Relaxed crystal structures

SrCuSb (P63/mmc), relaxed in r2SCAN+rVV10:
{"group": "P6_3/mmc", "cell": {"a": 4.494, "c": 8.807}, "sites": [["Sr", "2a", 0, 0, 0], ["Cu", "2c", "1/3", "2/3", 0.25], ["Sb", "2d", "1/3", "2/3", 0.75]]}

SrCuGe (P63/mmc), relaxed in r2SCAN+rVV10:
{"group": "P6_3/mmc", "cell": {"a": 4.155, "c": 9.246}, "sites": [["Sr", "2a", 0, 0, 0], ["Cu", "2c", "1/3", "2/3", 0.25], ["Ge", "2d", "1/3", "2/3", 0.75]]}

BaSrCu2 (R3m), relaxed in r2SCAN+rVV10:
{"group": "R3m", "cell": {"a": 4.339, "c": 24.005}, "sites": [["Sr", "3a", 0, 0, 0.0817], ["Ba", "3a", 0, 0, 0.9123], ["Cu", "3a", 0, 0, 0.3338], ["Cu", "3a", 0, 0, 0.6674]]}

BaSrCu2 (P-6m2), relaxed in r2SCAN+rVV10:
{"group": "P-6m2", "cell": {"a": 4.338, "c": 15.988}, "sites": [["Sr", "2i", "2/3", "1/3", 0.1225], ["Ba", "2h", "1/3", "2/3", 0.3682], ["Cu", "1a", 0, 0, 0], ["Cu", "1c", "1/3", "2/3", 0], ["Cu", "1b", 0, 0, 0.5], ["Cu", "1f", "2/3", "1/3", 0.5]]}

SrCaCu2 (P-6m2), relaxed in r2SCAN+rVV10:
{"group": "P-6m2", "cell": {"a": 4.201, "c": 14.832}, "sites": [["Sr", "2i", "2/3", "1/3", 0.1367], ["Ca", "2h", "1/3", "2/3", 0.3773], ["Cu", "1a", 0, 0, 0], ["Cu", "1c", "1/3", "2/3", 0], ["Cu", "1b", 0, 0, 0.5], ["Cu", "1f", "2/3", "1/3", 0.5]]}

Sr2CaCu2 (R-3m), relaxed in r2SCAN+rVV10:
{"group": "R-3m", "cell": {"a": 4.216, "c": 32.78}, "sites": [["Ca", "3a", 0, 0, 0], ["Sr", "6c", 0, 0, 0.4382], ["Cu", "6c", 0, 0, 0.1665]]}

SrCu2 (P6/mmm), relaxed in r2SCAN+rVV10:
{"group": "P6/mmm", "cell": {"a": 4.214, "c": 4.22}, "sites": [["Sr", "1a", 0, 0, 0], ["Cu", "2d", "1/3", "2/3", 0.5]]}

SrCuAu (P-6m2), relaxed in r2SCAN+rVV10:
{"group": "P-6m2", "cell": {"a": 4.435, "c": 4.099}, "sites": [["Sr", "1a", 0, 0, 0], ["Cu", "1d", "1/3", "2/3", 0.5], ["Au", "1f", "2/3", "1/3", 0.5]]}

Sr3Cu4 (R-3m), relaxed in r2SCAN+rVV10:
{"group": "R-3m", "cell": {"a": 4.25, "c": 35.837}, "sites": [["Sr", "3a", 0, 0, 0], ["Sr", "6c", 0, 0, 0.1143], ["Cu", "6c", 0, 0, 0.3924], ["Cu", "6c", 0, 0, 0.2741]]}
